Relaxed point defects in TiHfSi4O12 (C2)

Each is one defect in a periodic cell, named by the atoms that it adds and removes. Nearby atoms may have rearranged, and its site needn't be the most stable one. Unless it was free, the lattice is the bulk crystal's, which may come from another functional.

O in place of one Ti atom (Hf4O49Si16Ti3, charge -1, atomic moments summing to 0.9 μB), loosely relaxed in r2SCAN:
72
Lattice="-9.747 0 -0.0331 -1.8178 8.9295 5.0278 1.8178 8.9295 -5.0278" pbc="T T T"
O 0.4 8.096 -4.533
O -2.015 8.929 -4.029
O -4.961 8.909 -3.555
O -7.485 9.569 -2.898
O -7.29 6.742 -2.714
O -2.505 11.133 -2.71
Si -6.837 5.228 -2.577
Hf 0.924 7.995 -2.649
Si -2 9.612 -2.567
Si -1.035 5.201 -2.539
Si -5.915 9.654 -2.484
Hf -3.963 12.425 -2.53
O -5.45 11.184 -2.367
O -0.558 6.695 -2.325
O -5.322 5.067 -1.917
O -0.472 9.522 -1.936
O -5.337 14.02 -1.911
O -7.84 4.477 -1.534
O -2.962 8.829 -1.527
O -7.838 13.393 -1.512
O -1.007 4.478 -1.083
O -1.044 13.384 -1.091
O -5.86 8.93 -1.035
O -8.374 8.327 -0.559
O -3.485 3.806 -0.54
O -3.495 12.761 -0.545
O -3.52 15.571 -0.273
O -8.693 2.421 -0.246
O -3.459 6.623 -0.216
O -8.387 11.128 -0.232
Si -2.891 8.17 -0.055
Si -7.8 12.636 -0.087
Si -2.903 17.084 -0.096
Si -1.961 3.806 0.006
Si -7.835 3.906 -0.046
Ti -4.868 5.501 -0.03
Si -6.849 8.186 0.015
Ti -0.007 9.873 -0.007
Si -1.95 12.615 0.012
Ti -4.862 14.399 -0.014
Si -6.842 17.084 0.043
O -1.384 11.099 0.139
O -1.292 2.216 0.156
O -6.258 6.653 0.153
O -6.201 15.583 0.243
O -6.296 3.856 0.489
O -1.359 8.318 0.5
O -6.254 12.761 0.477
O -9.765 2.38 0.747
O -8.713 4.671 1.037
O -3.907 8.89 0.975
O -8.694 13.403 1.03
O -1.893 4.429 1.471
O -6.789 8.851 1.479
O -1.893 13.336 1.451
O -4.403 5.057 1.855
O -9.283 9.556 1.871
O -4.39 13.983 1.881
O -4.342 11.135 2.269
O -9.144 6.824 2.369
Si -3.783 9.628 2.43
Si -2.879 5.208 2.512
Si -8.691 5.323 2.526
Si -7.763 9.623 2.517
Hf -5.786 12.389 2.457
O -2.419 6.715 2.652
Hf -0.989 8.097 2.681
O -7.277 11.149 2.66
O -2.265 9.584 2.895
O -4.768 8.892 3.504
O -7.743 8.947 3.981
O -10.161 8.122 4.539

O in place of one Ti atom (Hf4O49Si16Ti3, charge -3, atomic moments summing to 0.9 μB), loosely relaxed in r2SCAN:
72
Lattice="-9.747 0 -0.0331 -1.8178 8.9295 5.0278 1.8178 8.9295 -5.0278" pbc="T T T"
O -2.024 8.878 -4.004
O -4.968 8.867 -3.519
O -7.481 9.538 -2.905
O -2.473 11.155 -2.76
O -7.311 6.73 -2.716
Hf -8.768 8.055 -2.693
Si -1.985 9.635 -2.576
Hf -3.953 12.439 -2.563
Si -6.87 5.218 -2.546
Si -1.016 5.213 -2.531
Si -5.957 9.657 -2.49
O -0.54 6.696 -2.27
O -5.382 11.158 -2.326
O -5.333 5.112 -1.93
O -0.467 9.54 -1.929
O -5.359 14.009 -1.928
O -7.827 4.483 -1.485
O -2.959 8.907 -1.509
O -7.83 13.34 -1.512
O -1.035 4.366 -1.158
O -1.014 13.413 -1.12
O -5.837 8.967 -1.005
O -3.488 3.995 -0.56
O -3.467 12.771 -0.566
O -8.373 8.355 -0.523
O -8.312 16.933 -0.504
O -3.533 15.562 -0.315
O -8.002 2.116 -0.246
O -3.478 6.706 -0.202
O -8.358 11.119 -0.187
Si -7.725 3.649 -0.089
Si -7.79 12.635 -0.066
Si -2.904 17.06 -0.089
Si -1.923 3.732 0.03
Ti -4.866 5.512 -0.024
Si -6.831 8.225 0.029
Si -2.904 8.228 -0.044
Ti -9.736 9.866 -0.036
Si -1.921 12.652 -0.012
Ti -4.874 14.388 -0.042
O -1.347 11.141 0.135
Si -6.838 17.09 0.065
O -1.957 2.054 0.195
O -6.251 6.699 0.176
O -6.17 15.592 0.254
O -6.173 3.956 0.49
O -1.365 8.376 0.506
O -6.245 12.778 0.497
O -1.428 16.968 0.493
O -0.657 2.523 0.604
O -8.643 4.418 1.03
O -3.895 8.968 0.994
O -8.693 13.407 1.039
O -1.906 4.555 1.421
O -1.871 13.397 1.413
O -6.789 8.901 1.497
O -4.405 5.12 1.884
O -9.274 9.552 1.888
O -4.369 14 1.85
O -9.237 6.688 2.237
O -4.356 11.156 2.327
Si -8.713 5.207 2.434
Si -2.878 5.269 2.493
Si -7.763 9.665 2.548
Si -3.781 9.653 2.472
Hf -5.772 12.462 2.509
O -2.45 6.782 2.678
Hf -10.71 8.092 2.654
O -7.251 11.18 2.698
O -2.264 9.58 2.931
O -4.771 8.877 3.513
O -7.734 8.922 3.981

O in place of one Si atom (Hf4O49Si15Ti4, charge +2), loosely relaxed in r2SCAN:
72
Lattice="-9.747 0 -0.0331 -1.8178 8.9295 5.0278 1.8178 8.9295 -5.0278" pbc="T T T"
O 0.395 8.284 -4.495
O -2.053 8.943 -3.99
O -4.942 8.889 -3.53
O -7.516 9.499 -3.174
O -2.481 11.225 -2.761
Si -5.971 9.722 -2.586
Si -2.006 9.707 -2.562
O -5.516 11.264 -2.571
Si -6.839 5.142 -2.492
Si -1.092 5.226 -2.504
O -7.504 6.575 -2.541
Hf -3.959 12.458 -2.481
O -0.689 6.767 -2.353
Hf 0.852 7.952 -2.416
O -5.332 5.108 -1.893
O -0.478 9.583 -1.92
O -5.319 14.026 -1.906
O -3.007 9 -1.51
O -7.805 13.343 -1.528
O -7.814 4.148 -1.37
O -1.042 4.514 -1.063
O -5.935 9.1 -1.104
O -1.083 13.465 -1.067
O -8.219 1.076 -0.509
O -3.514 3.906 -0.516
O -8.369 8.369 -0.52
O -3.519 12.765 -0.51
O -3.377 6.696 -0.282
O -8.343 11.145 -0.231
Ti -4.8 5.626 -0.055
Si -2.918 8.25 -0.104
Si -7.788 12.663 -0.059
O -3.515 15.534 -0.139
Si -1.969 3.798 0.036
O -7.597 3.881 -0.011
Si -6.802 8.306 0.002
Ti -9.739 10.004 -0.05
Ti -4.899 14.36 0.029
Si -2.985 17.061 -0.04
Ti -0.291 0.873 0.06
O -6.156 6.806 0.129
Si -1.957 12.691 0.051
Si -6.65 17.147 0.06
O -1.373 2.271 0.199
O -1.369 11.176 0.187
O -6.286 15.585 0.183
O -6.274 4.023 0.405
O -1.371 8.38 0.455
O -6.257 12.808 0.522
O -8.633 5.08 0.85
O -3.866 8.908 1.021
O -8.727 13.363 1.094
O -6.746 9.008 1.443
O -1.894 4.465 1.492
O -1.9 13.404 1.496
O -4.433 5.097 1.834
O -9.281 9.55 1.846
O -4.435 13.976 1.896
O -9.219 6.765 2.449
Hf -0.978 8.037 2.397
O -4.361 11.108 2.379
Si -2.901 5.226 2.506
Si -8.653 5.265 2.516
Si -3.905 9.581 2.481
Si -7.759 9.699 2.499
Hf -5.791 12.404 2.532
O -2.418 6.749 2.64
O -7.345 11.229 2.712
O -2.383 9.467 3.151
O -4.841 8.784 3.526
O -7.637 8.91 3.915
O -10.089 8.481 4.467

O in place of one Si atom (Hf4O49Si15Ti4, charge -2), loosely relaxed in r2SCAN:
72
Lattice="-9.747 0 -0.0331 -1.8178 8.9295 5.0278 1.8178 8.9295 -5.0278" pbc="T T T"
O 0.414 8.227 -4.5
O -2.035 8.925 -3.979
O -4.987 8.859 -3.559
O -7.499 9.548 -3.125
O -7.255 6.793 -2.834
O -2.471 11.145 -2.66
Hf -8.819 7.957 -2.569
Si -5.961 9.693 -2.558
Hf -3.958 12.448 -2.633
Si -1.063 5.189 -2.511
Si -6.869 5.273 -2.496
Si -2.006 9.627 -2.523
O -0.592 6.71 -2.396
O -5.478 11.208 -2.437
O -5.325 13.996 -1.955
O -5.367 5.073 -1.895
O -0.468 9.519 -1.903
O -2.96 8.836 -1.485
O -7.806 13.393 -1.528
O -8.117 5.066 -1.378
O -1.093 4.504 -1.071
O -5.914 9.029 -1.079
O -0.98 13.384 -1.018
O -8.358 8.356 -0.556
O -3.492 3.832 -0.536
O -3.496 12.804 -0.548
O -8.287 1.834 -0.356
O -8.296 4.14 -0.245
O -3.389 6.584 -0.164
O -8.412 11.181 -0.24
O -3.511 15.575 -0.206
Ti -9.68 1.003 -0.065
Si -7.82 12.694 -0.055
Si -1.952 3.689 0.029
Si -2.898 8.103 -0.042
Si -6.809 8.242 0.014
Ti -0.012 9.938 -0.012
Si -1.971 12.635 0.024
Ti -4.868 14.373 -0.029
Si -6.868 17.081 0.021
Si -2.924 17.091 -0.038
O -1.405 2.187 0.145
Ti -4.931 5.42 0.08
O -6.208 6.754 0.18
O -1.415 11.104 0.167
O -6.235 15.575 0.175
O -5.943 4.006 0.535
O -1.349 8.33 0.511
O -6.277 12.806 0.508
O -8.844 5.007 0.819
O -3.842 8.878 1.036
O -8.736 13.37 1.123
O -1.907 4.357 1.5
O -6.787 8.95 1.462
O -1.92 13.311 1.487
O -9.286 9.572 1.85
O -4.411 13.988 1.862
O -4.361 5.158 2.016
O -4.351 11.124 2.299
Si -8.648 5.267 2.447
O -9.096 6.8 2.423
Hf -10.647 8 2.501
Si -3.829 9.617 2.476
Si -7.776 9.679 2.521
Hf -5.796 12.434 2.534
Si -2.827 5.168 2.551
O -2.288 6.662 2.695
O -7.286 11.186 2.686
O -2.303 9.5 3.066
O -4.799 8.857 3.536
O -7.776 8.917 3.942
O -10.231 8.159 4.516

O in place of one Si atom (Hf4O49Si15Ti4, charge -4), loosely relaxed in r2SCAN:
72
Lattice="-9.747 0 -0.0331 -1.8178 8.9295 5.0278 1.8178 8.9295 -5.0278" pbc="T T T"
O 0.467 8.283 -4.467
O -1.997 8.874 -3.897
O -4.964 8.951 -3.474
O -7.503 9.505 -3.098
O -2.671 11.047 -2.576
Si -1.111 5.147 -2.509
Si -6.915 5.201 -2.488
O -7.362 6.732 -2.54
Si -5.997 9.694 -2.493
Hf -4.118 12.471 -2.451
Hf 0.881 8.009 -2.443
Si -2.027 9.589 -2.435
O -0.534 6.636 -2.324
O -5.623 11.241 -2.339
O -5.384 5.034 -1.887
O -0.46 9.557 -1.902
O -5.126 14.096 -1.825
O -7.9 4.383 -1.503
O -8.022 14.129 -1.394
O -2.814 8.694 -1.337
O -1.116 4.4 -1.077
O -1.157 13.299 -1.056
O -5.847 8.998 -1.043
O -3.549 3.752 -0.56
O -8.436 11.556 -0.598
O -8.298 8.493 -0.515
O -3.589 12.647 -0.443
Ti -9.695 0.835 -0.16
O -8.334 2.113 -0.204
Si -7.893 13.061 -0.219
O -3.373 15.55 -0.16
Si -7.879 3.652 -0.069
O -3.454 6.513 -0.133
Ti -9.571 10.205 -0.062
Ti -4.926 14.469 -0.108
Si -1.996 3.581 0.018
Ti -4.898 5.422 -0.001
Si -2.895 17.075 0.004
Si -6.835 17.27 0.04
Si -2.718 7.975 0.124
Si -6.76 8.248 0.062
Si -2.053 12.542 0.063
O -1.402 2.098 0.178
O -6.198 6.71 0.152
O -1.467 11.042 0.174
O -6.143 15.806 0.168
O -6.367 12.989 0.439
O -6.372 3.902 0.541
O -1.207 7.9 0.668
O -9.127 5.702 0.811
O -9.027 4.245 0.958
O -3.721 8.777 1.122
O -8.799 13.495 1.071
O -2.002 4.283 1.483
O -6.635 8.983 1.472
O -1.947 13.279 1.494
O -9.16 10.119 1.642
O -4.46 4.992 1.882
O -4.437 14 1.9
O -4.335 11.094 2.221
Hf -10.085 6.722 2.259
Hf -5.825 12.377 2.416
Si -2.941 5.097 2.533
O -8.622 7.925 2.453
Si -7.856 9.489 2.517
Si -3.793 9.605 2.508
O -7.178 11.078 2.596
O -2.375 6.567 2.681
O -2.303 9.62 3.157
O -4.772 8.882 3.595
O -7.766 9.363 4.177
O -10.219 8.295 4.605

O in place of one Si atom (Hf4O49Si15Ti4, charge -6), loosely relaxed in r2SCAN:
72
Lattice="-9.747 0 -0.0331 -1.8178 8.9295 5.0278 1.8178 8.9295 -5.0278" pbc="T T T"
O 0.443 8.257 -4.475
O -1.997 8.885 -3.903
O -4.991 8.839 -3.575
O -7.484 9.464 -3.111
O -2.603 11.148 -2.661
Si -6.992 5.167 -2.516
Si -1.134 5.202 -2.461
O -7.562 6.655 -2.541
Si -5.951 9.585 -2.538
Si -2.042 9.668 -2.484
Hf -4.118 12.482 -2.508
Hf 0.823 8.054 -2.418
O -0.656 6.722 -2.279
O -5.512 11.123 -2.347
O -5.449 5.143 -2.005
O -0.505 9.606 -1.905
O -5.16 14.068 -1.849
O -7.898 4.243 -1.541
O -2.959 8.876 -1.409
O -8.017 13.978 -1.404
O -1.104 4.406 -1.058
O -5.881 8.919 -1.062
O -1.149 13.377 -1.072
O -3.827 3.967 -0.615
O -8.329 8.504 -0.521
O -8.496 11.425 -0.487
O -3.569 12.69 -0.464
O -8.18 1.869 -0.436
O -8.432 17.089 -0.363
Ti -9.625 0.698 -0.209
O -3.387 6.654 -0.182
Si -7.931 12.927 -0.2
O -3.394 15.552 -0.188
Si -6.775 17.219 -0.164
Si -7.867 3.433 -0.141
Ti -4.771 5.424 -0.095
Ti -4.938 14.415 -0.119
Si -2.916 17.071 -0.004
O -6.248 6.66 0.13
Si -6.803 8.171 0.059
Si -2.791 8.171 0.058
Ti -9.739 10.03 0.092
Si -2.038 12.643 0.067
O -1.164 2.081 0.208
O -6.088 15.762 0.184
O -1.474 11.155 0.259
Si -0.93 3.665 0.38
O -6.386 12.954 0.442
O -6.446 3.815 0.546
O -1.28 8.428 0.55
O -9.122 3.793 0.806
O -9.482 6.236 0.815
O -8.86 13.475 1.035
O -3.836 8.861 1.1
O -1.92 4.198 1.531
O -6.718 8.88 1.499
O -1.956 13.416 1.488
O -4.428 4.998 1.841
O -9.164 9.969 1.761
O -4.442 14.004 1.917
O -4.329 11.147 2.283
Hf -10.049 6.722 2.435
Si -2.906 5.085 2.465
O -2.365 6.575 2.541
Si -3.824 9.646 2.517
O -7.161 11.093 2.548
Hf -5.832 12.448 2.481
Si -7.783 9.521 2.625
O -8.531 7.932 2.98
O -2.328 9.54 3.126
O -4.798 8.907 3.602
O -7.616 9.512 4.302

O in place of one Si atom (Hf4O49Si15Ti4, charge +3, atomic moments summing to 0.8 μB), loosely relaxed in r2SCAN:
72
Lattice="-9.747 0 -0.0331 -1.8178 8.9295 5.0278 1.8178 8.9295 -5.0278" pbc="T T T"
O 0.387 8.28 -4.488
O -2.063 8.953 -3.98
O -4.946 8.867 -3.504
O -7.517 9.499 -3.149
O -2.484 11.251 -2.764
Si -6.766 5.194 -2.569
Si -5.968 9.707 -2.559
Si -2.006 9.73 -2.563
O -5.5 11.248 -2.556
Si -1.078 5.217 -2.506
O -7.507 6.577 -2.53
Hf -3.972 12.466 -2.472
Hf 0.839 7.963 -2.408
O -0.688 6.759 -2.337
O -5.274 5.146 -1.955
O -0.48 9.588 -1.917
O -5.345 14.035 -1.915
O -7.718 4.108 -1.479
O -3.015 9.043 -1.503
O -7.878 13.372 -1.464
O -1.028 4.484 -1.073
O -5.938 9.073 -1.077
O -1.108 13.477 -1.084
O -8.224 1.077 -0.488
O -3.515 3.925 -0.53
O -8.386 8.341 -0.507
O -3.528 12.766 -0.518
O -3.368 6.732 -0.294
O -7.468 3.757 -0.206
O -8.31 11.111 -0.222
Ti -4.748 5.636 -0.097
Si -2.921 8.294 -0.102
O -3.522 15.552 -0.149
Si -1.969 3.786 0.025
Si -6.817 8.26 0.011
Ti -9.739 10.003 -0.047
Si -7.779 12.622 -0.032
Si -1.956 12.696 0.045
Ti -4.881 14.372 0.044
Si -2.997 17.082 -0.035
Ti -0.292 0.884 0.101
O -6.196 6.736 0.101
Si -6.637 17.15 0.077
O -1.409 2.257 0.219
O -1.36 11.185 0.173
O -6.3 15.575 0.166
O -6.253 3.945 0.267
O -1.373 8.405 0.462
O -6.24 12.793 0.508
O -8.943 4.975 1.033
O -3.869 8.912 1.041
O -8.727 13.372 1.062
O -1.901 4.468 1.48
O -6.759 8.923 1.472
O -1.894 13.408 1.486
O -4.447 5.103 1.799
O -9.281 9.562 1.856
O -4.424 13.983 1.889
Hf -0.998 8.09 2.415
O -4.312 11.131 2.373
Si -2.915 5.229 2.493
O -9.177 6.84 2.503
Si -3.896 9.596 2.495
Si -7.751 9.682 2.502
Hf -5.769 12.399 2.505
O -2.393 6.741 2.616
Si -8.712 5.322 2.672
O -7.321 11.22 2.671
O -2.378 9.471 3.172
O -4.846 8.823 3.541
O -7.636 8.95 3.946
O -10.079 8.514 4.477

O in place of one Si atom (Hf4O49Si15Ti4, charge +1, atomic moments summing to 0.9 μB), loosely relaxed in r2SCAN:
72
Lattice="-9.747 0 -0.0331 -1.8178 8.9295 5.0278 1.8178 8.9295 -5.0278" pbc="T T T"
O 0.395 8.306 -4.485
O -2.056 8.953 -3.971
O -4.949 8.867 -3.508
O -7.519 9.489 -3.142
O -2.501 11.226 -2.729
Si -5.971 9.7 -2.558
Hf -4.003 12.476 -2.569
Si -6.845 5.104 -2.492
Si -1.089 5.225 -2.543
O -7.516 6.549 -2.521
Si -2.015 9.714 -2.538
O -5.514 11.234 -2.535
O -0.699 6.77 -2.382
Hf 0.858 7.937 -2.412
O -5.309 5.13 -1.929
O -0.481 9.581 -1.91
O -5.363 14.029 -1.934
O -7.671 3.979 -1.518
O -3.001 8.985 -1.485
O -7.855 13.361 -1.498
O -1.022 4.514 -1.106
O -5.945 9.063 -1.08
O -1.074 13.468 -1.09
O -3.526 12.797 -0.565
O -8.209 1.128 -0.451
O -3.479 3.92 -0.539
O -8.386 8.355 -0.509
O -3.4 6.69 -0.255
O -8.344 11.14 -0.217
O -3.519 15.563 -0.171
O -7.477 3.77 -0.121
Ti -4.83 5.58 -0.064
Si -2.915 8.23 -0.078
Si -7.79 12.668 -0.058
Si -1.936 3.837 0.024
Si -6.821 8.259 0.014
Ti 0.002 10.006 -0.009
Si -1.974 12.697 0.005
Ti -4.904 14.365 -0.026
Si -2.986 17.084 -0.03
Ti -0.279 0.909 0.09
O -6.195 6.757 0.127
Si -6.658 17.151 0.066
O -1.363 2.304 0.223
O -1.383 11.181 0.163
O -6.269 15.598 0.196
O -6.121 3.932 0.348
O -1.364 8.372 0.476
O -6.248 12.809 0.502
O -8.879 4.941 0.95
O -3.85 8.912 1.049
O -8.722 13.391 1.063
O -1.905 13.413 1.449
O -1.901 4.521 1.47
O -6.764 8.938 1.465
O -4.433 5.121 1.839
O -9.279 9.572 1.862
O -4.426 13.984 1.856
Hf -0.971 8.056 2.437
O -4.327 11.138 2.354
Si -8.738 5.297 2.514
Si -2.909 5.257 2.497
Si -3.886 9.613 2.496
Si -7.75 9.692 2.503
Hf -5.772 12.432 2.514
O -9.229 6.836 2.634
O -2.435 6.781 2.657
O -7.28 11.208 2.666
O -2.374 9.503 3.18
O -4.839 8.845 3.55
O -7.64 8.95 3.946
O -10.096 8.533 4.493

O in place of one Si atom (Hf4O49Si15Ti4, charge -1, atomic moments summing to 0.9 μB), loosely relaxed in r2SCAN:
72
Lattice="-9.747 0 -0.0331 -1.8178 8.9295 5.0278 1.8178 8.9295 -5.0278" pbc="T T T"
O 0.402 8.236 -4.506
O -2.049 8.914 -3.98
O -4.978 8.881 -3.57
O -7.496 9.545 -3.145
O -7.31 6.747 -2.814
O -2.47 11.146 -2.669
Si -5.962 9.697 -2.564
Hf -3.946 12.435 -2.605
Si -1.062 5.172 -2.503
Si -6.84 5.255 -2.533
Hf 0.902 7.972 -2.541
Si -2.015 9.624 -2.53
O -0.578 6.687 -2.357
O -5.487 11.219 -2.446
O -5.323 14.002 -1.964
O -5.368 5.071 -1.892
O -0.478 9.515 -1.906
O -2.973 8.844 -1.489
O -7.806 13.345 -1.534
O -8.092 4.967 -1.34
O -1.057 4.445 -1.073
O -5.916 9.021 -1.092
O -0.979 13.38 -1.029
O -8.364 8.34 -0.563
O -3.496 3.858 -0.536
O -3.493 12.808 -0.542
O -8.406 2.003 -0.371
O -3.39 6.594 -0.17
O -8.39 11.142 -0.237
O -3.515 15.571 -0.2
Ti -9.727 1.037 -0.058
O -8.029 4.216 -0.125
Si -7.808 12.649 -0.055
Si -1.965 3.689 0.036
Si -2.903 8.122 -0.046
Si -6.815 8.237 -0.001
Ti -0.019 9.926 -0.013
Si -1.961 12.639 0.026
Ti -4.866 14.381 -0.011
Si -6.853 17.1 0.014
Si -2.936 17.093 -0.045
Ti -4.897 5.451 0.072
O -1.467 2.168 0.184
O -6.219 6.735 0.156
O -1.404 11.108 0.168
O -6.252 15.578 0.163
O -5.937 3.989 0.53
O -1.358 8.337 0.514
O -6.271 12.804 0.507
O -8.807 4.999 0.791
O -3.853 8.876 1.035
O -8.734 13.341 1.112
O -1.88 4.4 1.487
O -6.784 8.934 1.451
O -1.903 13.319 1.489
O -9.286 9.557 1.849
O -4.41 13.985 1.874
O -4.357 5.146 1.993
O -4.355 11.122 2.302
O -9.149 6.763 2.4
Si -2.823 5.18 2.549
Si -8.654 5.262 2.5
Hf -0.925 8.02 2.539
Si -3.847 9.611 2.475
Si -7.769 9.671 2.506
Hf -5.793 12.42 2.532
O -2.315 6.682 2.712
O -7.294 11.186 2.666
O -2.323 9.51 3.077
O -4.819 8.851 3.53
O -7.755 8.922 3.934
O -10.214 8.245 4.501

O in place of one Si atom (Hf4O49Si15Ti4, charge -3, atomic moments summing to 0.8 μB), loosely relaxed in r2SCAN:
72
Lattice="-9.747 0 -0.0331 -1.8178 8.9295 5.0278 1.8178 8.9295 -5.0278" pbc="T T T"
O 0.464 8.306 -4.489
O -1.999 8.831 -3.886
O -4.996 8.961 -3.567
O -7.503 9.495 -3.162
O -7.327 6.762 -2.587
O -2.683 10.989 -2.554
Si -1.097 5.122 -2.507
Si -6.9 5.23 -2.497
Hf 0.886 7.998 -2.461
Si -5.996 9.686 -2.545
Si -2.018 9.541 -2.421
O -5.645 11.237 -2.382
Hf -4.097 12.428 -2.424
O -0.496 6.604 -2.331
O -5.382 5.035 -1.883
O -0.443 9.547 -1.911
O -5.124 14.063 -1.833
O -7.909 4.461 -1.479
O -8.056 14.192 -1.383
O -2.754 8.626 -1.306
O -5.828 8.963 -1.113
O -1.157 13.239 -1.053
O -1.099 4.417 -1.038
O -3.571 3.765 -0.562
O -8.282 8.501 -0.552
O -8.412 11.588 -0.625
O -3.588 12.608 -0.423
O -8.428 2.19 -0.179
Si -7.898 13.098 -0.224
O -3.345 15.519 -0.17
Ti -0.053 0.903 -0.098
Si -7.839 3.671 -0.092
O -3.47 6.499 -0.086
Ti -9.524 10.229 -0.096
Ti -4.903 14.45 -0.12
Si -2.041 3.629 0.029
Ti -4.909 5.415 0.012
Si -6.74 8.247 0.017
Si -2.907 17.053 -0.009
Si -6.81 17.249 -0.028
O -6.226 6.695 0.142
Si -2.048 12.494 0.079
O -6.12 15.797 0.139
O -1.44 2.133 0.207
Si -2.707 7.943 0.172
O -1.448 10.998 0.175
O -6.371 13.023 0.43
O -6.363 3.875 0.546
O -1.228 7.811 0.799
O -9.132 5.734 0.899
O -8.925 4.415 1.041
O -3.714 8.796 1.121
O -8.803 13.491 1.079
O -6.588 9.02 1.404
O -1.999 4.342 1.487
O -1.942 13.221 1.517
O -9.153 10.077 1.619
O -4.472 4.947 1.889
O -4.423 13.987 1.909
O -4.334 11.108 2.25
O -8.531 7.865 2.364
Si -7.812 9.483 2.449
Hf -5.842 12.385 2.396
Si -3.823 9.607 2.508
Si -2.97 5.095 2.567
Hf -10.21 6.97 2.591
O -7.178 11.086 2.559
O -2.495 6.587 2.8
O -2.33 9.609 3.184
O -4.798 8.876 3.592
O -7.761 9.347 4.106
O -10.181 8.205 4.429

O in place of one Si atom (Hf4O49Si15Ti4, charge -5, atomic moments summing to 0.9 μB), loosely relaxed in r2SCAN:
72
Lattice="-9.747 0 -0.0331 -1.8178 8.9295 5.0278 1.8178 8.9295 -5.0278" pbc="T T T"
O 0.449 8.288 -4.488
O -1.997 8.857 -3.897
O -5.001 8.833 -3.61
O -7.477 9.441 -3.139
O -7.517 6.675 -2.581
Si -5.946 9.584 -2.565
O -2.628 11.085 -2.626
Si -6.965 5.183 -2.527
Si -1.135 5.177 -2.491
Si -2.036 9.615 -2.461
Hf -4.11 12.456 -2.492
Hf 0.836 8.033 -2.441
O -5.544 11.13 -2.392
O -0.615 6.684 -2.311
O -5.43 5.144 -2.007
O -0.49 9.575 -1.894
O -5.167 14.038 -1.849
O -7.886 4.28 -1.546
O -2.893 8.784 -1.367
O -8.03 14.052 -1.398
O -1.15 4.401 -1.077
O -5.853 8.916 -1.095
O -1.142 13.298 -1.054
O -3.846 3.929 -0.601
O -8.311 8.484 -0.53
O -8.486 11.457 -0.526
O -3.574 12.648 -0.46
O -8.201 1.946 -0.341
Ti -9.646 0.776 -0.173
Si -7.92 12.957 -0.199
O -3.375 15.54 -0.202
Si -6.766 17.216 -0.175
Si -7.857 3.514 -0.125
Ti -4.789 5.381 -0.071
O -3.384 6.592 -0.112
Ti -4.92 14.413 -0.13
Si -6.768 8.176 0.032
Ti -9.671 10.06 0.049
Si -2.912 17.065 -0.012
O -6.261 6.654 0.123
Si -2.756 8.09 0.106
Si -2.046 12.568 0.076
O -6.093 15.757 0.145
O -1.101 2.16 0.292
O -1.473 11.074 0.252
Si -0.94 3.765 0.393
O -6.387 12.969 0.425
O -6.43 3.866 0.555
O -9.805 6.262 0.75
O -1.235 8.267 0.653
O -9.117 4.02 0.781
O -8.858 13.481 1.026
O -3.783 8.844 1.119
O -1.929 4.272 1.55
O -6.673 8.923 1.452
O -1.961 13.339 1.495
O -9.159 9.968 1.735
O -4.439 4.985 1.883
O -4.445 14.006 1.891
O -4.339 11.146 2.264
Si -2.935 5.088 2.524
Si -3.829 9.652 2.517
O -7.171 11.102 2.522
Hf -5.835 12.449 2.48
Hf -10.144 6.821 2.607
Si -7.765 9.518 2.568
O -2.418 6.588 2.717
O -8.486 7.878 2.848
O -2.342 9.603 3.169
O -4.805 8.912 3.6
O -7.649 9.493 4.241
O -10.226 8.163 4.521

Hf in place of one O atom (Hf5O47Si16Ti4, charge +2, atomic moments summing to 1.8 μB), loosely relaxed in r2SCAN:
72
Lattice="-9.747 0 -0.0331 -1.8178 8.9295 5.0278 1.8178 8.9295 -5.0278" pbc="T T T"
O 0.54 8.321 -4.509
O -1.915 9.002 -4.062
O -4.969 9.026 -3.61
O -7.348 6.684 -2.749
O -2.553 11.192 -2.728
Hf -8.491 11.54 -2.655
Si -6.084 9.676 -2.608
Si -1.901 9.738 -2.634
Si -6.902 5.16 -2.489
Hf -8.83 7.898 -2.546
Hf -4.046 12.409 -2.476
Si -1.079 5.191 -2.45
O -0.585 6.719 -2.293
O -5.718 11.258 -2.342
O -0.254 9.913 -2.173
O -5.38 5.047 -1.853
O -5.329 14.038 -1.888
O -2.721 8.854 -1.565
O -7.855 13.359 -1.526
O -7.924 4.509 -1.403
O -5.923 8.908 -1.177
O -1.082 4.509 -0.973
O -1.053 13.384 -0.994
O -8.385 8.368 -0.597
O -8.334 11.239 -0.574
O -3.541 3.841 -0.459
O -3.535 12.802 -0.499
O -8.285 2.146 -0.228
O -3.545 6.696 -0.207
Ti -9.595 0.832 -0.095
Si -2.884 8.195 -0.102
O -3.398 15.575 -0.14
Si -2.826 17.108 -0.09
Si -7.826 3.672 -0.031
Si -2.013 3.685 0.045
Ti -4.927 5.53 0.025
Si -6.835 8.228 -0.024
Si -7.766 12.673 0.01
Ti -4.816 14.45 0.047
Si -6.75 17.158 0.011
Ti -0.09 9.86 0.055
Si -2.001 12.621 0.1
O -6.313 6.688 0.175
O -1.46 11.111 0.196
O -6.179 15.639 0.213
O -1.288 2.264 0.439
O -1.359 8.226 0.503
O -6.238 12.835 0.522
O -6.333 3.926 0.587
O -3.796 9.049 0.933
O -8.744 13.304 1.109
O -8.866 4.204 1.2
O -6.75 8.964 1.399
O -1.934 13.343 1.543
O -1.934 4.19 1.657
O -4.438 5.061 1.922
O -9.257 9.499 1.925
O -4.422 14.026 1.94
O -9.104 6.705 2.19
Hf -10.627 7.96 2.445
Si -3.77 9.648 2.436
Si -8.624 5.246 2.484
Si -7.728 9.659 2.493
O -4.289 11.171 2.453
Hf -5.787 12.429 2.541
Si -2.95 5.18 2.601
O -2.342 6.638 2.636
O -7.296 11.202 2.603
O -2.244 9.499 3.052
O -4.694 8.782 3.456
O -7.633 8.948 3.939
O -10.106 8.235 4.451
